Relaxed surfaces of LaSrGaTiO6 (R3)

Miller indices refer to the conventional cell with roughly a = 5.5 Å, c = 13.4 Å. A slab's termination, or an adsorbate's site, needn't be the most stable one. Unless it was free, the lattice is the bulk crystal's, which may come from another functional.

A (01-15) slab (5 Ga, 5 La, 30 O, 5 Sr and 5 Ti atoms), relaxed in r2SCAN with the first 17 atoms held:
50
Lattice="5.5226 0 0 2.7613 9.1409 0 0 0 27.2279" pbc="T T F"
O 4.024 7.654 11.441
Ti 2.761 9.046 11.907
O 4.3 1.376 12.385
Sr 2.761 5.724 12.502
O 5.745 5.727 12.523
O 1.519 0.928 12.637
Ga 2.761 2.396 13.087
O 4.037 3.819 13.593
La 5.523 8.202 13.661
O 7.987 8.222 13.673
O 1.263 3.483 13.782
Ti 5.523 4.876 14.248
O 4.3 6.346 14.726
Sr 5.523 1.553 14.843
O 2.984 1.556 14.863
O 7.042 5.898 14.977
Ga 2.761 7.366 15.428
O 5.322 0.128 7.631
O 2.969 5.226 7.941
Sr 5.481 5.055 7.995
Ga 5.509 1.649 8.518
O 1.244 2.999 8.724
O 5.227 7.341 8.949
O 4.064 2.713 9.016
La 2.843 7.463 8.978
Ti 2.746 4.113 9.401
O 6.971 5.414 10.086
O 0.275 0.81 10.222
Sr 2.786 0.799 10.191
O 4.239 5.06 10.32
Ga 5.512 6.582 10.701
O 6.815 7.995 11.223
O 2.44 3.171 11.291
La 5.547 3.283 11.32
La 2.725 3.883 15.909
O 4.076 8.756 15.92
O 5.181 4.043 16.003
O 6.867 8.46 16.222
Ti 2.749 0.695 16.795
O 1.435 2.103 17.119
Sr 5.541 6.505 17.108
O 3.04 6.504 17.209
O 4.303 1.756 17.482
Ga 5.484 3.272 17.712
O 6.887 4.566 18.149
La 2.819 8.833 18.266
O 5.175 8.843 18.297
O 4.259 4.439 18.617
Ti 2.795 5.515 18.762
O 2.553 7 19.711

A (02-21) slab (5 Ga, 5 La, 30 O, 5 Sr and 5 Ti atoms), relaxed in r2SCAN with the first 18 atoms held:
50
Lattice="5.5226 0 0 -2.7613 9.0888 0 0 0 27.2216" pbc="T T F"
O -1.242 6.965 11.611
Ti 2.761 5.752 11.938
O 1.276 4.575 12.339
O 0.222 9.084 12.539
Sr 2.761 9.066 12.529
O 4.024 4.508 12.718
Ga 0 3.281 13.117
O 1.538 2.091 13.46
La 0 6.571 13.703
O 2.465 6.593 13.696
O 4.281 2.001 13.965
Ti 2.761 0.788 14.292
O -1.485 8.7 14.693
O 0.222 4.12 14.894
Sr 2.761 4.102 14.883
O 1.263 8.632 15.072
Ga 2.761 7.406 15.471
O -1.223 6.216 15.814
O 2.443 5.551 7.657
O 0.161 0.48 7.962
Sr 2.684 0.707 8.001
Ga 2.793 4.053 8.528
O 4.173 2.837 8.625
La 2.821 7.37 8.967
O -0.304 7.451 8.976
O 1.461 2.859 9.087
Ti -0.045 1.605 9.431
O 4.018 0.49 10.056
Sr 0.05 4.946 10.139
O 3.046 4.867 10.242
O 1.314 0.506 10.394
Ga -0.012 8.222 10.722
O 1.541 7.02 11.104
La 2.769 2.408 11.323
O -0.307 2.526 11.309
La -0.013 1.734 15.956
O 2.428 1.666 16.035
O 1.539 6.181 16.37
Ti 0.011 4.935 16.825
O 4.077 3.691 17.154
Sr 0.028 8.228 17.195
O -2.484 8.277 17.249
O 1.41 3.791 17.593
Ga 2.716 2.383 17.758
O 4.207 1.185 18.154
O -0.362 5.972 18.307
La 2.821 5.9 18.359
O 1.596 1.131 18.708
Ti 0.059 0.159 18.809
O 2.523 7.773 19.755

A (11-20) slab (4 Ga, 4 La, 24 O, 4 Sr and 4 Ti atoms), relaxed in r2SCAN with the first 16 atoms held:
40
Lattice="5.4939 0 0 -0.0576 7.7896 0 0 0 26.4417" pbc="T T F"
O -0.036 5.834 11.527
La 2.717 1.937 11.823
Ti 5.452 3.885 11.823
Sr 2.699 5.839 11.823
Ga 5.432 7.787 11.823
O -0.007 1.962 12.045
O 3.993 4.057 13.086
O 1.441 7.638 13.099
O 1.194 4.109 13.343
O 4.21 7.586 13.361
O 2.74 1.94 14.288
Sr 5.475 1.944 14.584
Ga 2.714 3.892 14.584
La 5.435 5.831 14.584
Ti 2.676 7.78 14.584
O 2.711 5.856 14.807
O 1.057 4.062 8.047
O 4.423 7.683 8.079
O 2.768 1.928 8.887
Sr 0.07 1.989 8.903
Ti 3.023 0.048 9.124
Ga 2.562 3.879 9.127
La 0.041 5.811 9.072
O 2.745 5.874 9.173
O 1.216 0.112 10.196
O 4.269 3.783 10.193
O 3.909 0.171 10.719
O 1.554 3.728 10.742
O 1.195 0.093 15.697
O 4.302 3.821 15.699
O 3.936 0.145 16.244
O 1.536 3.738 16.224
O 5.438 5.828 17.214
Ga 0.148 0.024 17.286
Ti 5.182 3.875 17.284
La 2.629 1.9 17.443
Sr 2.625 5.882 17.387
O 5.438 1.988 17.499
O 3.736 3.879 18.343
O 1.648 0.084 18.392

A (10-14) slab (4 Ga, 4 La, 24 O, 4 Sr and 4 Ti atoms), relaxed in r2SCAN with the first 16 atoms held:
40
Lattice="5.5226 0 0 0 7.7898 0 0 0 26.4063" pbc="T T F"
Sr 2.761 1.863 11.811
O 5.3 1.88 11.823
Ti 0 3.804 11.803
O 0.296 5.753 11.824
La 2.761 5.75 11.801
Ga 0 7.706 11.812
O 4.003 4.019 13.04
O 1.498 0.071 13.093
O 1.223 3.599 13.335
O 4.247 7.546 13.314
La 0 1.835 14.548
Ti 2.761 7.679 14.549
O 3.058 1.838 14.571
Ga 2.761 3.79 14.559
Sr 0 5.737 14.558
O 2.539 5.755 14.57
O 1.08 3.667 8.04
O 4.491 7.75 8.057
Sr 0.103 5.756 8.991
O 2.685 5.799 9.041
La 0.046 1.937 9.053
O 2.947 1.875 9.058
Ga 2.598 3.811 9.113
Ti 3.046 7.699 9.108
O 1.203 0.078 10.155
O 4.318 3.936 10.192
O 1.564 3.739 10.708
O 3.944 7.554 10.69
O 1.203 0.057 15.66
O 4.365 3.848 15.654
O 1.567 3.691 16.181
O 3.969 7.543 16.201
Ti 5.247 3.773 17.238
O 5.404 1.836 17.315
O 0.089 5.672 17.301
La 2.64 5.744 17.313
Ga 0.164 7.679 17.256
Sr 2.718 1.771 17.382
O 3.794 3.887 18.288
O 1.679 7.559 18.33

A (2-1-13) slab (5 Ga, 5 La, 30 O, 5 Sr and 5 Ti atoms), relaxed in r2SCAN with the first 19 atoms held:
50
Lattice="5.4939 0 0 2.7181 9.1538 0 0 0 27.5677" pbc="T T F"
O 5.429 3.948 11.634
O 3.936 8.895 11.623
O 6.63 8.685 11.78
Ga 2.656 7.469 12.111
O 4.159 6.251 12.52
O 2.683 1.909 12.568
O 6.928 5.992 12.584
Sr 5.417 1.643 12.698
Ti 5.394 4.967 13.28
La 5.378 8.294 13.867
O 3.936 3.897 13.973
O 2.653 8.104 13.984
O 1.136 3.688 14.129
Ga 2.656 2.471 14.461
O 1.434 0.994 14.934
O 4.159 1.253 14.869
O 5.401 6.065 14.918
Sr 2.641 5.799 15.048
Ti 8.112 9.124 15.63
O 2.678 7.128 7.731
Ti 2.667 5.708 8.781
O 6.71 4.701 9.246
La 8.056 9.028 9.244
O 4.062 4.634 9.318
O 5.576 8.836 9.33
Ga 5.435 3.354 9.846
O 1.303 1.988 10.021
O 4.178 1.912 10.165
O 2.653 6.839 10.259
Sr 5.443 6.639 10.459
Ti 2.646 0.815 10.768
La 2.689 4.061 11.636
O 2.669 3.074 16.345
La 5.373 3.356 16.25
O 6.63 8.074 16.256
O 3.846 7.863 16.466
Ga 5.37 6.663 16.867
O 5.402 1.068 17.246
O 6.828 5.317 17.187
O 4.141 5.165 17.284
Sr 2.595 0.801 17.405
Ti 2.618 4.142 18.124
La 2.502 7.508 18.584
O 1.108 3.068 18.717
O 5.527 7.329 18.67
O 3.898 2.869 18.85
Ga 5.341 1.743 19.042
Sr 5.32 5.078 19.577
O 2.666 5.352 19.553
O 5.475 0.199 19.884
